Mg2LiTlSe4 (Cm)

This crystal was modelled from Mg2AgInSe4 (Cm; itself a constructed crystal) by replacing Ag by Li, then replacing In by Tl.

r2SCAN: meta-GGA DFT (our DFT code), gave the structure
HSE06: hybrid DFT (VASP), at the r2SCAN geometry
PBEsol: plane-wave DFT (our DFT code), relaxed for itself
LDA+SOC: plane-wave DFT (VASP), at the r2SCAN geometry

Computing times, on virtual CPUs of a shared Intel Xeon server
Method | k-points | One run
r2SCAN (our DFT code) | 6×4×6 | 3.7 min on 1 CPU
PBEsol (our DFT code) | 6×4×6 | 2 min on 1 CPU
LDA+SOC (VASP) | 6×4×6 | not given
rSCAN (GPAW) | 6×4×6 | not given
mTASK (VASP) | 6×4×6 | not given
HSE06 (VASP) | 4×2×4 | not given
RS-DDH (VASP) | 4×2×4 | not given
One run is the wall time to compute the 8-atom cell from scratch, at fixed geometry with those k-points, plus any analysis of its bands, orbitals and charges, which differs between methods. One run of RS-DDH (VASP) leaves out the run for its permittivity.

Property | Method and value
Band gap (eV) | r2SCAN gives 0.86, HSE06 gives 1.37, PBEsol gives 0.53, LDA+SOC gives 0.37
Formation energy (eV/atom) | r2SCAN gives −1.090, PBEsol gives −0.889
Volume per atom (Å³) | r2SCAN gives 26.81, PBEsol gives 26.43
Bulk modulus (GPa) | PBEsol gives 38
Harmonic-mean electron mass (m_e) | r2SCAN gives 0.162, PBEsol gives 0.119
Harmonic-mean hole mass (m_e) | r2SCAN gives 0.49, PBEsol gives 0.35

In r2SCAN the gap is direct; the valence edge is mainly Se p; the conduction edge is mainly Se p and Tl s. mTASK in the program VASP disagrees on the harmonic-mean hole mass, giving 0.69 m_e.

At 0 K, r2SCAN finds no imaginary vibration at the zone centre.

The crystal is monoclinic (Cm). Its primitive cell in POSCAR format:
Mg2LiTlSe4
1.0
0 4.2488 0
-3.45 0 6.4713
7.8116 -2.1244 -0.0194
Mg Se Li Tl
2 4 1 1
Direct
0.7637 0.4213 0.5275
0.2638 0.9043 0.5276
0.8203 0.8062 0.6406
0.5776 0.2017 0.1552
0.3218 0.3024 0.6435
0.0738 0.739 0.1477
0.0031 0.998 0.0062
0.5191 0.4799 0.0381

Li has 4 Se at 2.52 to 2.61 Å; Mg has 4 Se at 2.53 to 2.62 Å; Tl has 4 Se at 2.60 to 2.72 Å.